Relaxed point defects in Al4CON2 (I-42m)

Each is one defect in a periodic cell, named by the atoms that it adds and removes. Nearby atoms may have rearranged, and its site needn't be the most stable one. Unless it was free, the lattice is the bulk crystal's, which may come from another functional.

N in place of one Al atom (Al39C10N21O10, charge +1, atomic moments summing to 0.7 μB), loosely relaxed in r2SCAN:
80
Lattice="-8.7817 4.3908 0 -4.3908 -8.7817 0 4.3908 0 8.9591" pbc="T T T"
O -6.593 -6.588 0.008
O -2.168 -2.157 0.006
C -4.413 0.013 0.002
O -6.599 2.217 0.004
C -4.239 -8.617 0.264
Al -9.87 -1.11 1.048
Al -5.426 -5.526 1.076
Al -9.927 -5.419 1.077
Al -7.689 -3.338 1.125
Al -3.32 -3.341 1.142
Al -5.477 -1.072 1.143
Al -7.714 1.064 1.149
Al -3.372 1.101 1.148
Al -1.126 -1.099 1.194
N -3.615 -7.996 1.4
N -4.307 -6.9 2.132
N -11.298 -4.297 2.121
N -6.53 -4.45 2.202
N -2.2 -4.442 2.214
N -8.788 -2.218 2.208
N -4.392 -2.206 2.22
N -0.03 -2.21 2.236
N -2.242 0.001 2.236
N -4.459 2.266 2.222
N -6.594 0.007 2.252
Al -3.222 -5.59 3.298
Al -7.667 -5.497 3.307
Al -5.498 -3.295 3.312
Al -1.145 -3.311 3.325
Al -9.951 -3.23 3.287
Al -7.664 -1.141 3.323
Al -3.304 -1.135 3.339
Al -5.537 1.154 3.333
Al 1.017 -1.136 3.37
Al -1.169 1.04 3.375
C -6.583 -6.57 4.448
O -8.803 -4.376 4.421
O -4.375 -4.446 4.42
C -2.194 -6.616 4.498
C -6.57 -2.212 4.453
C -2.189 -2.2 4.457
O -8.779 -0.007 4.471
O -4.398 0.039 4.47
O -0.027 -0.011 4.514
C -6.588 2.27 4.468
Al -5.51 -5.509 5.611
Al -1.109 -5.524 5.631
Al -7.65 -3.264 5.602
Al -3.258 -3.28 5.597
Al 1.127 -3.238 5.608
Al -5.503 -1.118 5.601
Al -1.149 -1.136 5.642
Al -3.273 1.166 5.633
Al -5.502 3.323 5.631
Al -3.252 -7.667 5.67
N -4.397 -6.586 6.716
N -6.582 -4.378 6.713
N -2.191 -4.399 6.712
N -8.756 -2.203 6.722
N -4.358 -2.195 6.672
N 0.004 -2.185 6.727
N -2.207 0.02 6.702
N -6.559 0.051 6.668
N 2.263 0.025 6.812
N -4.373 2.295 6.771
Al -3.339 -5.448 7.804
Al -5.464 -3.258 7.798
Al -1.063 -3.331 7.816
Al -7.631 -1.074 7.795
Al -3.32 -1.067 7.796
Al 1.068 -1.06 7.834
Al -5.442 1.089 7.802
Al -1.086 1.074 7.804
Al -1.025 -7.632 7.888
Al -3.253 3.377 7.876
O -6.43 -2.049 8.743
C -4.409 -4.373 8.946
C 0.031 -4.417 8.938
C -4.366 0.024 8.944
O -2.188 -2.205 8.953

N in place of one Al atom (Al39C10N21O10, charge -1, atomic moments summing to 0.7 μB), loosely relaxed in r2SCAN:
80
Lattice="-8.7817 4.3908 0 -4.3908 -8.7817 0 4.3908 0 8.9591" pbc="T T T"
O -6.578 -2.188 0.004
O -2.168 -2.193 0.03
C -8.739 0.024 0.018
C -4.369 -0.021 0.009
N -4.361 -7.751 0.131
C -8.645 4.177 0.118
Al -7.73 -3.309 1.148
Al -9.881 -1.102 1.087
Al -3.312 1.073 1.146
Al -5.448 -5.463 1.183
Al -9.835 -5.432 1.177
Al -3.343 -3.357 1.163
Al -5.453 -1.085 1.152
Al -7.671 1.059 1.168
Al -1.126 -1.203 1.288
N -6.621 -4.357 2.245
N -2.188 -4.401 2.231
N -8.792 -2.176 2.23
N -2.185 -0.01 2.244
N -4.353 2.171 2.241
N -10.901 -4.528 2.313
N -4.384 -2.203 2.253
N -6.556 -0.005 2.258
N -8.75 2.148 2.289
N -4.546 -6.465 2.38
Al -3.284 -5.565 3.289
Al -7.66 -5.506 3.346
Al -9.973 -3.281 3.258
Al -5.519 -3.28 3.346
Al -1.12 -3.309 3.348
Al -7.658 -1.135 3.328
Al -3.272 -1.129 3.356
Al -5.496 1.14 3.351
Al -1.122 1.159 3.354
Al -7.607 3.269 3.35
C -2.189 -6.585 4.474
O -8.761 -4.39 4.518
O -4.396 -4.358 4.52
C -6.575 -2.184 4.484
C -2.173 -2.199 4.474
O -8.772 0.005 4.479
O -4.377 -0.005 4.495
O 0.009 -0.006 4.516
C -6.56 2.184 4.532
C -2.235 2.194 4.526
Al -3.269 -7.652 5.604
Al -5.505 -5.5 5.604
Al -1.124 -5.481 5.576
Al -7.666 -3.258 5.602
Al -3.27 -3.257 5.614
Al -5.514 -1.12 5.642
Al -1.107 -1.125 5.622
Al -7.639 1.119 5.647
Al -3.274 1.107 5.645
Al -5.476 3.284 5.634
N -4.387 -6.585 6.716
N -6.579 -4.366 6.721
N -2.19 -4.38 6.706
N -4.359 -2.181 6.705
N 0.015 -2.189 6.728
N -8.775 -2.141 6.655
N -6.574 0.018 6.73
N -2.177 -0.007 6.727
N 2.245 0.024 6.771
N -4.377 2.207 6.77
Al -1.186 -7.459 7.716
Al -3.355 -5.413 7.801
Al -5.473 -3.257 7.838
Al -1.07 -3.317 7.819
Al -3.31 -1.069 7.823
Al 1.093 -1.081 7.831
Al -1.035 1.046 7.814
Al -5.447 1.054 7.834
Al -3.147 3.211 7.764
Al 1.102 -5.492 7.853
O -6.417 -2.027 8.76
O -2.276 -6.543 8.922
C -4.401 -4.366 8.949
C -0.013 -4.393 8.952
O -2.141 2.161 8.95

N in place of one Al atom (Al39C10N21O10, charge -3, atomic moments summing to 0.6 μB), loosely relaxed in r2SCAN:
80
Lattice="-8.7817 4.3908 0 -4.3908 -8.7817 0 4.3908 0 8.9591" pbc="T T T"
C -4.38 -4.414 0.015
O -6.574 -2.21 0.008
O -2.18 -2.187 0.019
C -8.706 0.044 0.017
N -4.277 -7.247 0.153
Al -5.291 -5.743 1.082
Al -3.321 -3.356 1.148
Al -9.815 -1.09 1.101
Al -7.667 1.113 1.149
Al -3.34 1.064 1.125
Al -9.843 -5.422 1.169
Al -7.692 -3.365 1.154
Al -5.466 -1.094 1.151
Al -1.069 -0.997 1.171
N -6.593 -4.426 2.225
N -2.158 -4.397 2.232
N -8.75 -2.193 2.231
N -4.38 -2.209 2.247
N -8.765 2.23 2.226
N -4.375 2.16 2.234
N -10.856 -4.52 2.347
N -6.566 0.006 2.252
N -2.218 0.018 2.267
N -4.539 -6.454 2.56
Al -7.656 -5.523 3.325
Al -3.246 -5.539 3.331
Al -9.941 -3.276 3.276
Al -5.515 -3.329 3.313
Al -1.097 -3.261 3.309
Al -7.641 -1.14 3.33
Al -7.609 3.286 3.333
Al -3.273 -1.129 3.353
Al -5.5 1.131 3.355
Al -1.162 1.15 3.408
C -2.166 -6.583 4.479
O -8.766 -4.403 4.514
O -4.38 -4.351 4.537
C -6.556 -2.209 4.464
C -2.164 -2.2 4.467
O -8.768 0.002 4.46
O -4.386 -0.014 4.504
O -0.012 -0.01 4.518
C -6.592 2.156 4.522
C -2.284 2.194 4.557
Al -3.282 -7.644 5.581
Al -5.529 -5.497 5.61
Al -1.107 -5.504 5.589
Al -7.665 -3.268 5.592
Al -3.247 -3.265 5.614
Al -1.106 -1.135 5.631
Al -5.51 3.271 5.626
Al -5.528 -1.143 5.664
Al -7.635 1.073 5.674
Al -3.31 1.125 5.69
N -8.811 -2.208 6.609
N -4.406 -6.584 6.692
N -2.181 -4.397 6.707
N -6.561 -4.346 6.721
N -4.324 -2.189 6.699
N -0.002 -2.221 6.733
N -2.183 -0.008 6.726
N 2.148 -0.007 6.686
N -6.585 -0.036 6.752
N -4.41 2.228 6.799
Al -1.169 -7.641 7.735
Al -3.338 -5.457 7.797
Al -1.048 -3.367 7.838
Al -5.419 -3.28 7.831
Al -3.299 -1.074 7.832
Al 1.073 -1.087 7.819
Al -5.478 1.035 7.846
Al -1.071 1.08 7.812
Al -3.285 3.395 7.832
Al 1.009 -5.779 8.03
O -6.245 -2.028 8.777
O -2.361 -6.626 8.875
C -4.372 -4.397 8.942
O -2.169 2.218 8.948
C -0.014 -8.646 8.952
C -0.02 -0.027 8.952

C in place of one Al atom (Al39C11N20O10, charge +1), loosely relaxed in r2SCAN:
80
Lattice="-8.7817 4.3908 0 -4.3908 -8.7817 0 4.3908 0 8.9591" pbc="T T T"
O -6.587 -6.588 0.012
O -6.576 -2.206 0
O -2.15 -2.146 0.011
C -4.409 0.012 0.007
O -6.598 2.215 0.01
C -4.227 -8.61 0.261
Al -5.418 -5.529 1.086
Al -9.928 -5.419 1.089
Al -7.687 -3.342 1.13
Al -9.865 -1.11 1.057
Al -5.472 -1.075 1.147
Al -3.315 -3.338 1.151
Al -1.107 -1.084 1.194
Al -7.71 1.06 1.153
Al -3.369 1.104 1.152
C -3.618 -8.009 1.429
N -4.265 -6.892 2.109
N -11.282 -4.261 2.101
N -6.525 -4.449 2.206
N -2.194 -4.438 2.221
N -8.785 -2.222 2.213
N -4.384 -2.201 2.229
N -0.022 -2.206 2.238
N -2.232 0.009 2.236
N -4.456 2.262 2.228
N -6.59 0.003 2.255
Al -3.219 -5.589 3.305
Al -7.663 -5.497 3.308
Al -5.492 -3.294 3.316
Al -1.136 -3.309 3.331
Al -9.948 -3.233 3.294
Al -7.661 -1.145 3.328
Al -3.293 -1.128 3.342
Al -5.535 1.151 3.337
Al 1.03 -1.13 3.368
Al -1.154 1.054 3.37
C -6.573 -6.567 4.449
O -8.799 -4.379 4.426
O -4.367 -4.441 4.427
C -2.189 -6.614 4.504
C -6.567 -2.216 4.459
C -2.184 -2.199 4.46
O -8.773 -0.009 4.477
O -4.393 0.039 4.473
O -0.019 -0.006 4.508
C -6.586 2.269 4.47
Al -5.505 -5.505 5.617
Al -1.104 -5.527 5.64
Al -7.649 -3.267 5.609
Al -3.249 -3.281 5.606
Al 1.128 -3.239 5.612
Al -5.501 -1.12 5.606
Al -1.144 -1.136 5.645
Al -3.265 1.163 5.631
Al -5.498 3.319 5.634
Al -3.249 -7.662 5.673
N -4.396 -6.585 6.723
N -6.586 -4.382 6.723
N -2.183 -4.401 6.721
N -8.754 -2.21 6.734
N -4.357 -2.196 6.677
N 0.009 -2.183 6.733
N -6.557 0.048 6.674
N -2.201 0.02 6.707
N 2.258 0.023 6.807
N -4.368 2.285 6.766
Al -3.334 -5.448 7.812
Al -5.462 -3.262 7.806
Al -1.058 -3.329 7.823
Al -7.63 -1.075 7.803
Al -3.315 -1.071 7.8
Al 1.073 -1.059 7.839
Al -5.438 1.088 7.804
Al -1.082 1.075 7.813
Al -1.03 -7.644 7.893
Al -3.26 3.368 7.881
O -6.433 -2.055 8.76
C 0.037 -4.413 8.947
C -4.363 0.021 8.947
C -4.408 -4.377 8.954

Al in place of one O atom (Al41C10N20O9, charge +1), loosely relaxed in r2SCAN:
80
Lattice="-8.7817 4.3908 0 -4.3908 -8.7817 0 4.3908 0 8.9591" pbc="T T T"
O -6.575 -6.589 0.013
C -13.131 -4.386 0
O -6.603 -2.188 0.015
C -8.83 0.013 0.034
C -4.389 -0.017 0.005
O -6.58 2.2 0.031
Al -1.1 -1.109 0.951
Al -9.78 -5.46 1.09
Al -5.48 -5.413 1.104
Al -3.333 -3.34 1.137
Al -5.483 -1.081 1.128
Al -7.714 1.064 1.138
Al -3.326 1.064 1.127
Al -3.302 -7.703 1.156
Al -7.714 -3.299 1.165
Al -9.88 -1.09 1.151
N -4.353 -6.468 2.149
N -10.836 -4.344 2.15
N -6.6 -4.394 2.245
N -4.428 -2.233 2.231
N -2.229 -0.089 2.239
N -6.59 0.012 2.246
N -4.366 2.187 2.239
N -2.226 -4.42 2.264
N -8.782 -2.17 2.266
N -0.08 -2.219 2.255
Al -5.421 -7.468 3.218
Al -7.463 3.384 3.227
Al -7.655 -5.512 3.34
Al -5.532 -3.299 3.343
Al -7.639 -1.132 3.34
Al -3.46 -1.13 3.344
Al -5.524 1.148 3.324
Al -3.28 -5.533 3.362
Al -1.13 -3.446 3.363
Al -9.884 -3.255 3.353
Al -0.985 -0.981 3.422
C -2.303 -6.707 4.52
C -6.539 -6.589 4.472
O -8.763 -4.396 4.481
O -4.352 -4.355 4.486
O -0.021 -4.434 4.48
C -6.571 -2.201 4.483
C -2.115 -2.096 4.467
O -4.411 0.014 4.473
C -6.601 2.234 4.469
Al -1.178 -5.593 5.637
Al -7.65 -3.27 5.629
Al 1.106 -3.263 5.628
Al -3.237 -3.226 5.63
Al -5.525 -1.124 5.637
Al -3.246 1.124 5.636
Al -5.502 3.285 5.642
Al -5.484 -5.5 5.65
Al -3.399 -7.8 5.779
Al -0.98 -0.965 5.922
N -6.578 -4.384 6.719
N -2.188 -4.384 6.679
N -8.778 -2.196 6.712
N -4.378 -2.184 6.706
N -6.582 0.003 6.697
N -4.378 2.194 6.707
N -4.407 -6.515 6.792
N 0.009 -2.294 6.783
N -2.296 0.024 6.819
N 2.283 -0.022 6.789
Al -1.038 -7.702 7.83
Al 1.07 -5.452 7.801
Al -3.302 -5.434 7.811
Al -1.083 -3.35 7.826
Al -5.454 -3.314 7.81
Al 1.056 -1.066 7.774
Al -5.463 1.062 7.787
Al -1.064 1.075 7.816
Al -3.298 3.314 7.804
Al -3.366 -1.069 7.863
C -4.343 -4.352 8.941
C 0.002 -4.39 8.944
O -6.581 -2.191 8.943
O 2.179 -2.216 8.931

Al in place of one O atom (Al41C10N20O9, charge +3), relaxed in r2SCAN:
80
Lattice="-8.7817 4.3908 0 -4.3908 -8.7817 0 4.3908 0 8.9591" pbc="T T T"
O -6.578 -6.595 0.003
O -6.595 -2.184 0.004
C -8.812 0.038 0.037
C -4.378 -0.011 0.011
O -6.577 2.205 0.024
Al -1.094 -1.106 0.951
Al -3.296 -7.692 1.125
Al -9.793 -5.459 1.097
Al -5.478 -5.427 1.104
Al -7.707 -3.31 1.148
Al -3.335 -3.335 1.132
Al -9.865 -1.089 1.137
Al -5.485 -1.077 1.128
Al -7.688 1.072 1.136
Al -3.322 1.089 1.12
N -4.375 -6.531 2.18
N -10.891 -4.356 2.178
N -6.597 -4.401 2.236
N -2.221 -4.414 2.236
N -8.766 -2.172 2.24
N -4.426 -2.225 2.224
N -6.582 0.018 2.245
N -4.369 2.188 2.24
N -0.053 -2.157 2.289
N -2.164 -0.067 2.283
Al -5.561 -7.395 3.244
Al -7.689 -5.478 3.342
Al -3.284 -5.518 3.332
Al -5.542 -3.297 3.335
Al -9.867 -3.243 3.329
Al -7.625 -1.138 3.329
Al -3.476 -1.142 3.35
Al -5.494 1.119 3.332
Al -7.385 3.257 3.25
Al -1.123 -3.472 3.35
Al -1.007 -1.013 3.469
C -2.166 -2.165 4.449
C -2.206 -6.596 4.466
C -6.611 -6.542 4.507
O -8.786 -4.377 4.479
O -4.369 -4.38 4.478
C -6.568 -2.201 4.483
O -8.78 -0.017 4.483
O -4.392 -0.002 4.486
C -6.547 2.18 4.505
Al -5.506 -5.495 5.648
Al -1.113 -5.539 5.638
Al -7.646 -3.268 5.629
Al -3.293 -3.286 5.633
Al -5.534 -1.128 5.646
Al -7.654 1.115 5.635
Al -3.276 1.136 5.644
Al -5.488 3.284 5.641
Al -3.194 -7.589 5.726
Al -1.238 -1.212 5.913
N -4.395 -6.579 6.74
N -6.572 -4.381 6.726
N -2.182 -4.38 6.687
N -8.776 -2.201 6.716
N -4.37 -2.179 6.713
N -6.587 0 6.717
N 2.207 -0.009 6.74
N -4.385 2.202 6.729
N 0.004 -2.232 6.76
N -2.241 0.024 6.791
Al -1.052 -7.698 7.819
Al 1.076 -5.466 7.811
Al -3.299 -5.447 7.811
Al -1.084 -3.351 7.847
Al -5.455 -3.313 7.813
Al 1.07 -1.075 7.815
Al -5.465 1.065 7.793
Al -3.298 3.323 7.805
Al -3.366 -1.066 7.877
Al -1.067 1.091 7.85
C -8.755 -4.381 8.948
C -4.355 -4.372 8.936
C 0.007 -4.397 8.946
O -6.575 -2.193 8.95
O 2.178 -2.207 8.936

Al in place of one O atom (Al41C10N20O9, charge +5), loosely relaxed in r2SCAN:
80
Lattice="-8.7817 4.3908 0 -4.3908 -8.7817 0 4.3908 0 8.9591" pbc="T T T"
O -2.218 -2.166 0.003
O -6.581 -2.147 0.004
O -6.575 2.238 0.03
C -8.767 4.37 0.025
C -8.87 0.076 0.098
Al -9.722 -5.403 1.012
Al -3.305 -7.664 1.079
Al -5.486 -5.409 1.095
Al -3.348 -3.288 1.12
Al -9.899 -1.1 1.148
Al -1.105 -1.042 1.133
Al -7.664 1.05 1.124
Al -3.358 1.104 1.093
Al -7.681 -3.278 1.162
Al -5.444 -1.061 1.157
N -10.816 -4.266 2.075
N -4.401 -6.561 2.165
N -6.572 -4.369 2.249
N -2.299 -4.444 2.211
N -8.761 -2.149 2.239
N -2.235 0.026 2.195
N -4.362 -2.174 2.271
N -6.57 0.03 2.26
N -4.421 2.239 2.253
N 0.004 -2.147 2.378
Al -7.211 3.164 2.851
Al -1.289 1.307 3.113
Al -1.209 -3.467 3.228
Al -7.658 -5.467 3.337
Al -3.342 -5.546 3.328
Al -9.846 -3.229 3.32
Al -5.509 -3.245 3.34
Al -7.621 -1.132 3.318
Al -3.264 -1.061 3.311
Al -5.487 1.102 3.328
C -6.564 -6.585 4.497
C -2.217 -6.604 4.451
O -8.802 -4.397 4.472
O -4.356 -4.359 4.482
O -0.006 -4.379 4.469
C -6.574 -2.176 4.497
C -2.021 -2.116 4.462
Al -0.01 -1.849 4.464
O -4.389 0.043 4.484
C -6.766 2.274 4.483
Al -5.499 -5.487 5.64
Al -1.104 -5.543 5.628
Al -7.643 -3.259 5.637
Al -3.272 -3.307 5.611
Al -5.473 -1.132 5.625
Al -3.313 1.184 5.643
Al -5.538 3.349 5.637
Al -7.586 0.938 5.721
Al -3.136 -7.488 5.818
Al -1.593 -1.24 6.102
N -0.021 -2.151 6.596
N -6.571 -4.38 6.72
N -2.163 -4.38 6.658
N -8.776 -2.199 6.726
N -4.306 -2.158 6.698
N -4.446 2.244 6.689
N -4.397 -6.545 6.759
N -6.508 -0.029 6.766
N 2.2 0.028 6.759
N -2.362 0.126 6.882
Al 1.09 -5.484 7.825
Al -3.271 -5.425 7.81
Al -5.437 -3.304 7.785
Al -1.13 -3.349 7.844
Al 1.078 -1.033 7.828
Al -5.466 1.136 7.847
Al -3.324 3.342 7.801
Al -1.042 -7.697 7.865
Al -1.088 1.133 7.854
Al -3.438 -1.028 7.968
C 0.012 -4.359 8.915
C -4.288 -4.307 8.899
O -6.573 -2.183 8.925
C -0.031 0.006 8.938
O -2.195 -6.563 8.95

Al in place of one O atom (Al41C10N20O9, charge -1), loosely relaxed in r2SCAN:
80
Lattice="-8.7817 4.3908 0 -4.3908 -8.7817 0 4.3908 0 8.9591" pbc="T T T"
C -13.129 -4.401 0.017
C -8.777 -4.393 0.019
C -4.39 -4.403 0.001
O -6.596 -2.205 0.009
C -4.392 -0.01 0
C -8.773 0.074 0.087
Al -1.135 -1.117 0.972
Al -9.884 -5.555 1.127
Al -5.501 -5.415 1.124
Al -3.32 -3.35 1.145
Al -5.462 -1.11 1.131
Al -3.308 1.066 1.132
Al -3.313 -7.68 1.171
Al -7.745 -3.309 1.173
Al -9.846 -1.067 1.163
Al -7.568 1.171 1.194
N -10.849 -4.238 2.149
N -4.392 -6.477 2.173
N -4.388 -2.24 2.243
N -6.578 -0.116 2.237
N -2.22 -0.082 2.242
N -4.275 2.198 2.236
N -6.596 -4.361 2.252
N -2.24 -4.448 2.269
N -8.788 -2.174 2.279
N -0.216 -2.228 2.256
Al -7.297 3.089 2.924
Al -5.61 1.213 3.178
Al -1.112 1.326 3.243
Al -7.646 -5.493 3.346
Al -5.524 -3.274 3.349
Al -7.632 -1.159 3.345
Al -3.293 -5.549 3.373
Al -1.168 -3.444 3.371
Al -9.921 -3.235 3.367
Al -3.425 -1.106 3.35
Al -0.879 -0.959 3.488
C -2.304 -6.679 4.548
C -6.563 -6.543 4.518
O -8.781 -4.379 4.486
O -0.037 -4.444 4.485
O -4.35 -4.337 4.494
C -6.567 -2.202 4.51
C -2.095 -2.082 4.495
O -4.393 -0.001 4.488
C -6.629 2.213 4.5
Al -7.656 -3.262 5.636
Al 1.114 -3.275 5.644
Al -3.226 -3.203 5.648
Al -5.511 -1.108 5.636
Al -3.276 1.128 5.627
Al -5.532 3.272 5.629
Al -3.408 -7.816 5.746
Al -1.189 -5.582 5.657
Al -5.484 -5.477 5.668
Al -0.978 -0.967 5.938
N 0.004 -6.579 6.727
N -6.586 -4.357 6.721
N -2.198 -4.375 6.705
N -4.377 -2.178 6.732
N -6.569 -0.002 6.723
N -4.401 2.202 6.695
N -4.38 -6.506 6.757
N 0.002 -2.315 6.793
N -2.312 0.013 6.792
N 2.289 -0.008 6.777
Al 1.041 -1.047 7.742
Al -1.047 1.07 7.747
Al -1.034 -7.71 7.833
Al 1.08 -5.452 7.811
Al -3.322 -5.437 7.822
Al -1.087 -3.358 7.844
Al -5.455 -3.32 7.831
Al -5.442 1.07 7.807
Al -3.301 3.309 7.774
Al -3.369 -1.04 7.884
O -2.163 2.197 8.748
O -6.574 -2.167 8.942
O 2.168 -2.224 8.923
O -2.177 -6.593 8.956

Al in place of one O atom (Al41C10N20O9, charge -3), loosely relaxed in r2SCAN:
80
Lattice="-8.7817 4.3908 0 -4.3908 -8.7817 0 4.3908 0 8.9591" pbc="T T T"
C -4.385 -8.761 0.022
O -11.013 -2.195 0.013
O -2.16 -2.218 0.031
O -6.6 -2.219 0.251
Al -9.828 -5.449 1.049
Al -7.676 0.957 1.038
Al -3.384 1.07 1.001
Al -5.498 -5.405 1.104
Al -3.306 -3.327 1.145
Al -3.355 -7.71 1.206
Al -7.745 -3.289 1.184
Al -9.894 -1.09 1.164
Al -5.433 -1.12 1.151
Al -1.041 -1.065 1.177
N -10.888 -4.402 2.148
N -2.329 0.03 2.08
N -8.721 2.049 2.073
N -4.387 2.199 2.132
N -4.422 -6.475 2.176
N -6.617 -4.371 2.225
N -6.548 -0.033 2.207
N -2.197 -4.384 2.28
N -8.836 -2.194 2.277
N -4.337 -2.205 2.272
Al -1.302 1.311 3.176
Al -7.464 3.082 3.151
Al -7.741 -5.454 3.281
Al -9.971 -3.276 3.339
Al -5.5 -3.277 3.333
Al -1.045 -3.253 3.308
Al -7.659 -1.125 3.304
Al -3.199 -1.09 3.317
Al -5.421 1.064 3.263
Al -3.307 -5.5 3.359
C -6.604 -2.203 4.438
Al -0.491 -0.513 4.351
O -8.77 -0.021 4.447
O -4.332 -0.049 4.442
C -6.417 2.083 4.437
C -2.296 -6.655 4.487
C -6.703 -6.428 4.458
O -8.844 -4.345 4.461
O -4.371 -4.347 4.459
C -1.983 -2.039 4.479
Al -1.155 -5.588 5.587
Al -5.528 -5.464 5.601
Al -7.664 -3.273 5.597
Al -5.527 -1.14 5.584
Al -7.591 1.117 5.593
Al -3.292 1.185 5.607
Al -5.525 3.262 5.62
Al -3.408 -7.775 5.686
Al -3.068 -3.094 5.782
Al -1.29 -1.293 6.331
N -4.439 -6.511 6.736
N -2.162 -4.496 6.681
N -6.625 -4.382 6.726
N -8.768 -2.198 6.698
N -4.491 -2.222 6.669
N -6.558 -0.038 6.699
N 0.192 -2.366 6.829
N 2.259 0.001 6.753
N -2.397 0.161 6.839
N -4.432 2.213 6.75
Al -1.113 1.105 7.744
Al -1.048 -7.7 7.812
Al -3.329 -5.441 7.763
Al 1.058 -5.439 7.801
Al -5.506 -3.3 7.8
Al -1.151 -3.299 7.794
Al -3.309 -1.213 7.793
Al 1.136 -1.107 7.794
Al -5.45 1.022 7.818
Al -3.346 3.323 7.82
O -2.22 -6.575 8.906
C -0.018 -4.365 8.947
C -4.363 -4.339 8.915
C -4.417 -0.125 8.935
C -0.062 -0.048 8.852
O -2.195 2.204 8.935

Al in place of one O atom (Al41C10N20O9, charge +2, atomic moments summing to 0.4 μB), loosely relaxed in r2SCAN:
80
Lattice="-8.7817 4.3908 0 -4.3908 -8.7817 0 4.3908 0 8.9591" pbc="T T T"
O -6.578 -6.593 0.006
O -6.598 -2.186 0.008
C -8.823 0.024 0.036
C -4.387 -0.016 0.007
O -6.581 2.203 0.031
Al -1.097 -1.108 0.947
Al -3.296 -7.696 1.135
Al -9.785 -5.459 1.093
Al -5.479 -5.421 1.101
Al -3.336 -3.34 1.138
Al -9.874 -1.09 1.146
Al -5.486 -1.081 1.13
Al -7.706 1.068 1.14
Al -3.323 1.074 1.123
Al -7.71 -3.303 1.155
N -4.363 -6.499 2.159
N -6.598 -4.397 2.239
N -10.862 -4.35 2.161
N -4.423 -2.226 2.232
N -6.586 0.014 2.246
N -4.368 2.185 2.238
N -2.223 -4.417 2.255
N -8.776 -2.173 2.254
N -0.069 -2.19 2.27
N -2.2 -0.078 2.256
Al -5.485 -7.434 3.231
Al -7.426 3.325 3.24
Al -7.67 -5.498 3.338
Al -3.283 -5.529 3.347
Al -9.876 -3.252 3.342
Al -5.537 -3.296 3.338
Al -7.633 -1.135 3.335
Al -5.513 1.136 3.328
Al -1.125 -3.455 3.361
Al -3.463 -1.133 3.353
Al -0.99 -0.988 3.439
C -2.262 -6.661 4.495
C -6.571 -6.566 4.488
O -8.773 -4.39 4.481
O -4.358 -4.365 4.48
C -6.57 -2.2 4.483
C -2.129 -2.119 4.467
O -8.796 -0.034 4.484
O -4.402 0.01 4.481
C -6.579 2.207 4.488
Al -1.152 -5.573 5.638
Al -5.492 -5.496 5.648
Al -7.648 -3.269 5.628
Al -3.26 -3.25 5.632
Al 1.113 -3.271 5.633
Al -5.529 -1.125 5.641
Al -3.257 1.131 5.641
Al -5.498 3.284 5.642
Al -3.312 -7.708 5.743
Al -1.087 -1.066 5.905
N -6.575 -4.383 6.721
N -2.185 -4.382 6.681
N -8.779 -2.202 6.714
N -4.373 -2.179 6.709
N -6.584 0.002 6.706
N -4.381 2.198 6.718
N -4.404 -6.55 6.768
N 0.008 -2.263 6.777
N -2.268 0.027 6.811
N 2.239 -0.02 6.767
Al -1.051 -7.702 7.823
Al 1.072 -5.46 7.804
Al -3.301 -5.442 7.807
Al -5.452 -3.314 7.809
Al -1.083 -3.35 7.835
Al 1.065 -1.078 7.804
Al -5.463 1.062 7.79
Al -1.071 1.088 7.841
Al -3.298 3.319 7.805
Al -3.364 -1.066 7.869
C -4.347 -4.362 8.937
C 0.005 -4.393 8.944
O -6.576 -2.192 8.943
O 2.178 -2.215 8.935
C -8.748 -4.382 8.952

Al in place of one O atom (Al41C10N20O9, charge +4, atomic moments summing to 0.4 μB), loosely relaxed in r2SCAN:
80
Lattice="-8.7817 4.3908 0 -4.3908 -8.7817 0 4.3908 0 8.9591" pbc="T T T"
O -6.582 -2.151 0.002
O -2.22 -2.165 0.004
O -6.579 2.236 0.03
C -8.772 4.379 0.016
C -8.886 0.075 0.08
Al -9.713 -5.414 1.005
Al -3.304 -7.659 1.074
Al -5.474 -5.427 1.114
Al -3.332 -3.294 1.14
Al -1.103 -1.042 1.126
Al -7.687 1.045 1.123
Al -3.341 1.099 1.115
Al -7.68 -3.289 1.155
Al -9.899 -1.087 1.16
Al -5.444 -1.062 1.161
N -10.807 -4.272 2.055
N -4.386 -6.565 2.183
N -6.572 -4.375 2.247
N -2.259 -4.412 2.247
N -8.759 -2.158 2.231
N -2.219 0.02 2.213
N -4.359 -2.174 2.277
N 0.003 -2.149 2.329
N -6.581 0.021 2.255
N -4.421 2.231 2.255
Al -7.221 3.164 2.825
Al -1.216 1.246 3.187
Al -7.649 -5.483 3.336
Al -3.314 -5.538 3.331
Al -1.153 -3.422 3.284
Al -5.506 -3.254 3.34
Al -9.85 -3.236 3.312
Al -7.63 -1.141 3.325
Al -3.258 -1.065 3.326
Al -5.507 1.105 3.334
C -6.567 -6.586 4.496
C -2.213 -6.617 4.45
O -8.798 -4.399 4.466
O -4.353 -4.363 4.482
C -6.573 -2.188 4.493
C -2.022 -2.108 4.489
Al -0.013 -1.552 4.461
O -8.787 -0.027 4.469
O -4.396 0.043 4.488
C -6.767 2.278 4.46
Al -1.111 -5.562 5.622
Al -5.501 -5.493 5.639
Al -7.647 -3.265 5.634
Al -3.259 -3.305 5.608
Al -5.491 -1.124 5.623
Al -3.311 1.184 5.645
Al -5.546 3.342 5.625
Al -7.647 0.976 5.667
Al -3.199 -7.555 5.751
Al -1.581 -1.241 6.134
N -0.023 -2.156 6.644
N -4.398 -6.555 6.75
N -6.573 -4.383 6.721
N -2.154 -4.387 6.662
N -8.776 -2.204 6.725
N -4.318 -2.16 6.694
N -6.547 -0.003 6.73
N 2.191 0.016 6.749
N -4.452 2.244 6.687
N -2.369 0.125 6.897
Al -1.056 -7.7 7.848
Al 1.085 -5.472 7.814
Al -3.265 -5.445 7.793
Al -1.105 -3.361 7.848
Al -5.437 -3.308 7.784
Al 1.074 -1.035 7.837
Al -5.488 1.133 7.828
Al -3.331 3.34 7.798
Al -1.085 1.134 7.859
Al -3.45 -1.034 7.966
C 0.021 -4.37 8.94
C -4.281 -4.321 8.885
O -6.572 -2.177 8.92
O -2.19 -6.571 8.954
C -0.025 0.014 8.952
